Relaxed structures: F-43m AlSb(110) on Ia-3 Gd2O3(110)

6 cells of AlSb(110) on 2 of Gd2O3(110), with [1-1-1] along [001]; the film is strained by +0.4% and +0.4% in the plane and −0.2% along its normal. The learned potential PET-MAD placed the film on the substrate, for up to three pairs of terminations. DFT then relaxed up to 6 Å on each side of the interface, with the rest of the substrate held and the rest of the film rigid, and the same atoms of each slab alone.

The strained slab of F-43m AlSb(110) alone (66 Al and 66 Sb atoms), relaxed in r2SCAN+rVV10:
132
Lattice="6.1873 8.7502 0 -12.3746 8.7502 0 0 0 35.84" pbc="T T F"
Sb -4.217 5.327 6.812
Sb -0.092 6.787 6.81
Sb 4.032 8.243 6.81
Sb -10.406 9.703 6.811
Sb -6.281 11.161 6.813
Sb -2.154 12.617 6.81
Al -1.738 4.88 7.612
Al 2.385 6.339 7.613
Al -7.928 9.254 7.611
Al -3.802 10.71 7.61
Al 0.324 12.172 7.613
Al -5.864 16.547 7.613
Al 1.532 2.216 9.129
Al -4.655 6.59 9.13
Al -0.528 8.049 9.129
Al 3.596 9.506 9.129
Al -6.717 12.425 9.132
Al -2.592 13.881 9.129
Sb -1.048 2.945 9.259
Sb 3.077 4.404 9.26
Sb -7.235 7.32 9.258
Sb -3.108 8.778 9.262
Sb 1.017 10.237 9.26
Sb -5.172 14.612 9.261
Al -1.58 4.446 11.416
Sb -4.157 5.175 11.375
Al 2.545 5.904 11.416
Sb -0.033 6.634 11.375
Sb 4.092 8.091 11.375
Al -7.767 8.82 11.415
Sb -10.346 9.55 11.374
Al -3.642 10.279 11.417
Sb -6.221 11.008 11.375
Al 0.483 11.738 11.416
Sb -2.095 12.467 11.375
Al -5.705 16.113 11.416
Al 1.519 2.24 13.567
Sb -1.057 2.962 13.567
Sb 3.068 4.421 13.567
Al -4.668 6.615 13.567
Sb -7.244 7.337 13.567
Al -0.543 8.073 13.567
Sb -3.12 8.796 13.567
Al 3.582 9.531 13.567
Sb 1.005 10.254 13.567
Al -6.731 12.448 13.567
Al -2.606 13.906 13.567
Sb -5.182 14.629 13.567
Al -1.574 4.427 15.743
Sb -4.151 5.15 15.743
Al 2.55 5.885 15.743
Sb -0.026 6.608 15.743
Sb 4.099 8.067 15.743
Al -7.762 8.802 15.743
Sb -10.338 9.525 15.743
Al -3.637 10.261 15.743
Sb -6.213 10.983 15.743
Al 0.488 11.719 15.743
Sb -2.088 12.442 15.743
Al -5.699 16.094 15.743
Al 1.519 2.24 17.919
Sb -1.057 2.962 17.919
Sb 3.068 4.421 17.919
Al -4.668 6.615 17.919
Sb -7.244 7.337 17.919
Al -0.543 8.073 17.919
Sb -3.12 8.796 17.919
Al 3.582 9.531 17.919
Sb 1.005 10.254 17.919
Al -6.731 12.448 17.919
Al -2.606 13.906 17.919
Sb -5.182 14.629 17.919
Al -1.574 4.427 20.096
Sb -4.151 5.15 20.096
Al 2.55 5.885 20.096
Sb -0.026 6.608 20.096
Sb 4.099 8.067 20.096
Al -7.762 8.802 20.096
Sb -10.338 9.525 20.096
Al -3.637 10.261 20.096
Sb -6.213 10.983 20.096
Al 0.488 11.719 20.096
Sb -2.088 12.442 20.096
Al -5.699 16.094 20.096
Al 1.519 2.24 22.272
Sb -1.057 2.962 22.272
Sb 3.068 4.421 22.272
Al -4.668 6.615 22.272
Sb -7.244 7.337 22.272
Al -0.543 8.073 22.272
Sb -3.12 8.796 22.272
Al 3.582 9.531 22.272
Sb 1.005 10.254 22.272
Al -6.731 12.448 22.272
Al -2.606 13.906 22.272
Sb -5.182 14.629 22.272
Al -1.57 4.445 24.428
Al 2.555 5.903 24.428
Al -7.758 8.82 24.428
Al -3.633 10.278 24.428
Al 0.492 11.736 24.428
Al -5.695 16.112 24.428
Sb -4.149 5.177 24.466
Sb -0.025 6.635 24.466
Sb 4.1 8.094 24.466
Sb -10.337 9.552 24.466
Sb -6.212 11.011 24.466
Sb -2.087 12.469 24.466
Sb -1.033 2.944 26.584
Sb 3.092 4.402 26.584
Sb -7.22 7.319 26.584
Sb -3.095 8.777 26.584
Sb 1.03 10.236 26.584
Sb -5.158 14.611 26.584
Al 1.546 2.215 26.714
Al -4.642 6.59 26.714
Al -0.517 8.049 26.714
Al 3.608 9.507 26.714
Al -6.704 12.424 26.714
Al -2.579 13.882 26.714
Al -1.716 4.878 28.237
Al 2.409 6.337 28.237
Al -7.903 9.253 28.237
Al -3.778 10.712 28.237
Al 0.347 12.17 28.237
Al -5.841 16.545 28.237
Sb -4.196 5.329 29.03
Sb -0.071 6.787 29.03
Sb 4.054 8.246 29.03
Sb -10.384 9.704 29.03
Sb -6.259 11.162 29.03
Sb -2.134 12.621 29.03

The interface (66 Al, 80 Gd, 120 O and 66 Sb atoms), relaxed in r2SCAN+rVV10:
332
Lattice="6.1873 8.7502 0 -12.3746 8.7502 0 0 0 56" pbc="T T F"
O 0.876 4.303 7.136
O -2.218 13.053 7.136
O -8.52 11.083 7.201
O 0.761 11.083 7.201
Gd -8.03 8.959 7.335
Gd 1.25 8.959 7.335
O -2.565 5.975 7.367
O -6.801 7.079 7.415
O 2.48 7.079 7.415
O -5.659 14.725 7.367
Gd 1.564 2.264 7.51
Gd -4.621 6.597 7.525
Gd 4.66 6.597 7.525
Gd -1.53 11.014 7.51
O -0.645 2.017 7.707
Gd -1.237 4.229 7.671
O -10.089 8.773 7.736
O -0.808 8.773 7.736
O -3.738 10.767 7.707
Gd -4.33 12.979 7.671
Gd -7.53 5.41 8.829
Gd 1.751 5.41 8.829
O -3.969 7.934 9.043
O 5.312 7.934 9.043
O -5.194 5.288 9.106
Gd -1.749 7.345 9.119
O -7.052 9.601 9.118
O 2.229 9.601 9.118
O -8.288 14.038 9.106
Gd -4.843 16.096 9.119
Gd -7.906 11.785 9.21
Gd 1.375 11.785 9.21
O -2.598 3.417 9.341
O -5.691 12.168 9.341
Gd -1.718 1.28 9.441
O 2.132 3.162 9.41
O -0.466 5.474 9.354
Gd -4.812 10.03 9.441
O -0.961 11.912 9.41
O -3.559 14.224 9.354
O -7.184 6.539 10.834
O 2.097 6.539 10.834
O -10.02 8.64 10.754
O -0.739 8.64 10.754
Gd -4.848 6.729 10.879
Gd 4.433 6.729 10.879
O -0.471 2.337 11.011
O -3.565 11.087 11.011
Gd -1.538 4.38 11.093
Gd -7.742 8.751 11.104
Gd 1.539 8.751 11.104
Gd -4.632 13.13 11.093
O -2.618 6.421 11.153
O -5.712 15.171 11.153
Gd -10.624 10.786 11.319
Gd -1.343 10.786 11.319
O -8.28 10.966 11.328
O 1.001 10.966 11.328
O -5.444 8.827 11.411
O 3.837 8.827 11.411
Gd -10.634 7.519 12.693
Gd -1.353 7.519 12.693
O -2.605 3.268 12.764
O -5.177 5.64 12.777
O -5.699 12.018 12.764
O -8.271 14.39 12.777
Gd -1.353 1.368 12.93
O -0.489 5.318 12.859
Gd -7.54 5.743 12.93
Gd 1.741 5.743 12.93
Gd -4.447 10.118 12.93
O -3.582 14.069 12.859
O 2.083 3.5 13.002
O -1.01 12.25 13.002
O -8.425 7.937 13.084
O 0.856 7.937 13.084
O -11.519 9.571 13.096
O -2.238 9.571 13.096
Gd -4.835 3.418 13.168
Gd -7.928 12.169 13.168
O -5.331 8.743 14.505
O 3.95 8.743 14.505
Gd -1.741 4.512 14.587
O -2.355 6.801 14.6
Gd -4.835 13.262 14.587
O -5.448 15.552 14.6
O -8.542 10.623 14.73
O 0.739 10.623 14.73
Gd 1.547 2.188 14.825
Gd -4.641 6.563 14.825
Gd 4.641 6.563 14.825
Gd -1.547 10.938 14.825
O -0.739 2.502 14.919
O -3.833 11.252 14.919
O -6.926 6.324 15.05
O 2.355 6.324 15.05
O -3.95 4.383 15.144
Gd -7.54 8.613 15.062
Gd 1.741 8.613 15.062
O -7.043 13.133 15.144
Gd -1.353 0.957 16.482
Gd -4.447 9.707 16.482
O 2.238 3.554 16.553
O -0.856 5.189 16.566
O -11.365 9.626 16.648
O -2.084 9.626 16.648
O -0.856 12.304 16.553
O -3.95 13.939 16.566
Gd -1.741 7.382 16.719
Gd -7.928 11.757 16.719
Gd 1.353 11.757 16.719
Gd -4.835 16.132 16.719
O -8.792 7.807 16.791
O 0.489 7.807 16.791
O -4.104 7.485 16.872
O 5.177 7.485 16.872
O -6.676 9.857 16.885
O 2.605 9.857 16.885
Gd -7.928 5.606 16.957
Gd 1.353 5.606 16.957
O -3.833 4.3 18.294
O -6.926 13.05 18.294
O -1.01 2.14 18.389
Gd 1.353 2.325 18.376
O -4.104 10.891 18.389
Gd -1.741 11.075 18.376
O -6.676 6.7 18.519
O 2.605 6.7 18.519
Gd -1.547 4.375 18.614
Gd -7.734 8.75 18.614
Gd 1.547 8.75 18.614
Gd -4.641 13.125 18.614
O -8.792 10.8 18.708
O 0.489 10.8 18.708
O -2.084 6.61 18.839
O -5.177 15.36 18.839
O 0.739 4.45 18.933
Gd -4.447 6.426 18.851
O -2.355 13.201 18.933
Gd -7.54 15.176 18.851
O -8.798 7.624 20.332
O 0.454 7.652 20.321
O -11.38 10.008 20.328
Gd -7.522 11.929 20.283
Gd 1.699 11.896 20.261
O -6.656 9.698 20.42
O 2.587 9.708 20.414
O -2.051 10.034 20.43
Gd -1.363 1.344 20.479
Gd -7.524 5.732 20.515
Gd 1.752 5.76 20.495
O 5.182 7.897 20.529
Gd -4.454 10.137 20.512
O -5.32 5.205 20.643
O -4.059 7.872 20.567
O -8.435 13.979 20.64
O -2.263 3.568 20.656
Gd -11.032 7.809 20.701
O -5.296 12.348 20.683
Gd -1.758 7.79 20.76
Gd -7.928 8.889 22.147
Gd 1.353 8.882 22.148
O -8.549 11.15 22.124
O 0.809 4.438 22.161
O 0.646 11.169 22.164
O -2.103 13.075 22.196
O -5.486 15.065 22.319
O -2.219 6.263 22.447
Gd -10.808 10.96 22.402
Gd -4.654 6.548 22.462
Gd 4.593 6.672 22.454
O -6.903 6.888 22.467
O 2.311 6.887 22.452
Gd -1.597 10.904 22.472
O -0.741 1.946 22.598
Gd -1.407 4.169 22.554
O -3.849 10.745 22.625
O -10.15 8.789 22.722
Gd -4.461 13.035 22.765
O -0.857 8.749 22.88
O 2.463 9.659 23.844
O -8.334 13.825 23.785
O -3.839 8.063 23.88
O -5.267 5.072 23.965
Gd 1.866 5.254 23.983
Gd -7.508 5.375 24.031
O -7.019 9.598 24.032
O 5.373 8.036 24.146
Gd -4.863 16.164 24.125
O -2.614 3.46 24.207
Gd -7.958 11.741 24.247
Gd 1.444 11.736 24.173
O -3.464 14.511 24.216
O 2.111 3.065 24.338
Gd -1.794 7.426 24.282
O -5.694 12.066 24.29
Gd -1.748 1.274 24.441
Gd -4.953 9.954 24.361
O -1.151 11.848 24.875
O 0.033 6.154 25.256
Al -1.246 11.354 26.557
Sb -7.112 7.666 26.801
Al 0.428 5.557 26.855
Sb -2.904 9.22 26.945
Sb -0.791 3.175 26.98
Sb 3.147 4.81 27.004
Sb 1.244 10.476 27.048
Sb -5.075 14.934 27.069
Al -3.282 3.695 27.558
Al -7.577 15.469 27.644
Al -9.563 8.097 27.733
Al -5.443 9.523 27.7
Sb -1.883 12.797 28.934
Al -6.656 6.304 29.116
Sb 0.065 7.02 29.116
Sb -4.036 5.672 29.166
Al -2.46 7.855 29.217
Al -8.733 12.251 29.224
Al -4.418 13.568 29.228
Al -0.417 1.999 29.285
Sb 4.176 8.611 29.332
Al 1.578 9.21 29.309
Sb -10.217 10.04 29.337
Sb -6.136 11.493 29.274
Al -1.474 11.492 31.295
Sb -0.96 3.45 31.436
Al -3.541 4.171 31.371
Sb 3.163 4.897 31.432
Al 0.581 5.628 31.359
Al 4.755 7.041 31.421
Sb -7.109 7.743 31.358
Al -9.676 8.482 31.445
Sb -3.005 9.282 31.401
Al -5.594 9.956 31.42
Sb 1.087 10.734 31.426
Sb -5.036 15.045 31.386
Al -0.429 1.954 33.569
Sb -4.04 5.607 33.569
Al -6.616 6.329 33.569
Sb 0.085 7.065 33.569
Al -2.491 7.788 33.569
Sb 4.21 8.523 33.569
Al 1.633 9.246 33.569
Sb -10.227 9.982 33.569
Sb -6.103 11.44 33.569
Al -8.679 12.163 33.569
Sb -1.978 12.899 33.569
Al -4.554 13.621 33.569
Sb -0.946 3.419 35.746
Al -3.523 4.142 35.745
Sb 3.179 4.877 35.746
Al 0.602 5.6 35.745
Al 4.727 7.058 35.745
Sb -7.134 7.794 35.746
Al -9.71 8.517 35.745
Sb -3.009 9.253 35.746
Al -5.585 9.975 35.745
Sb 1.116 10.711 35.746
Al -1.46 11.434 35.745
Sb -5.071 15.086 35.746
Al -0.429 1.954 37.922
Sb -4.04 5.607 37.922
Al -6.616 6.329 37.922
Sb 0.085 7.065 37.922
Al -2.491 7.788 37.922
Sb 4.21 8.523 37.922
Al 1.633 9.246 37.922
Sb -10.227 9.982 37.922
Sb -6.103 11.44 37.922
Al -8.679 12.163 37.922
Sb -1.978 12.899 37.922
Al -4.554 13.621 37.922
Sb -0.946 3.419 40.098
Al -3.523 4.142 40.098
Sb 3.179 4.877 40.098
Al 0.602 5.6 40.098
Al 4.727 7.058 40.098
Sb -7.134 7.794 40.098
Al -9.71 8.517 40.098
Sb -3.009 9.253 40.098
Al -5.585 9.975 40.098
Sb 1.116 10.711 40.098
Al -1.46 11.434 40.098
Sb -5.071 15.086 40.098
Al -0.429 1.954 42.274
Sb -4.04 5.607 42.274
Al -6.616 6.329 42.274
Sb 0.085 7.065 42.274
Al -2.491 7.788 42.274
Sb 4.21 8.523 42.274
Al 1.633 9.246 42.274
Sb -10.227 9.982 42.274
Sb -6.103 11.44 42.274
Al -8.679 12.163 42.274
Sb -1.978 12.899 42.274
Al -4.554 13.621 42.274
Al -3.527 4.124 44.43
Al 0.598 5.583 44.43
Al 4.723 7.041 44.43
Al -9.714 8.499 44.43
Al -5.589 9.958 44.43
Al -1.464 11.416 44.43
Sb -0.948 3.392 44.469
Sb 3.177 4.85 44.469
Sb -7.135 7.767 44.469
Sb -3.01 9.225 44.469
Sb 1.115 10.684 44.469
Sb -5.073 15.059 44.469
Sb -4.064 5.625 46.586
Sb 0.06 7.083 46.586
Sb 4.185 8.542 46.586
Sb -10.252 10 46.586
Sb -6.127 11.459 46.586
Sb -2.002 12.917 46.586
Al -0.456 1.978 46.716
Al -6.643 6.354 46.716
Al -2.518 7.812 46.716
Al 1.607 9.27 46.716
Al -8.705 12.187 46.716
Al -4.58 13.645 46.716
Al -3.381 3.691 48.239
Al 0.744 5.149 48.239
Al -9.569 8.066 48.239
Al -5.444 9.524 48.239
Al -1.319 10.982 48.239
Al -7.506 15.357 48.239
Sb -0.901 3.24 49.033
Sb 3.224 4.698 49.033
Sb -7.088 7.615 49.033
Sb -2.963 9.073 49.033
Sb 1.161 10.532 49.033
Sb -5.026 14.907 49.033
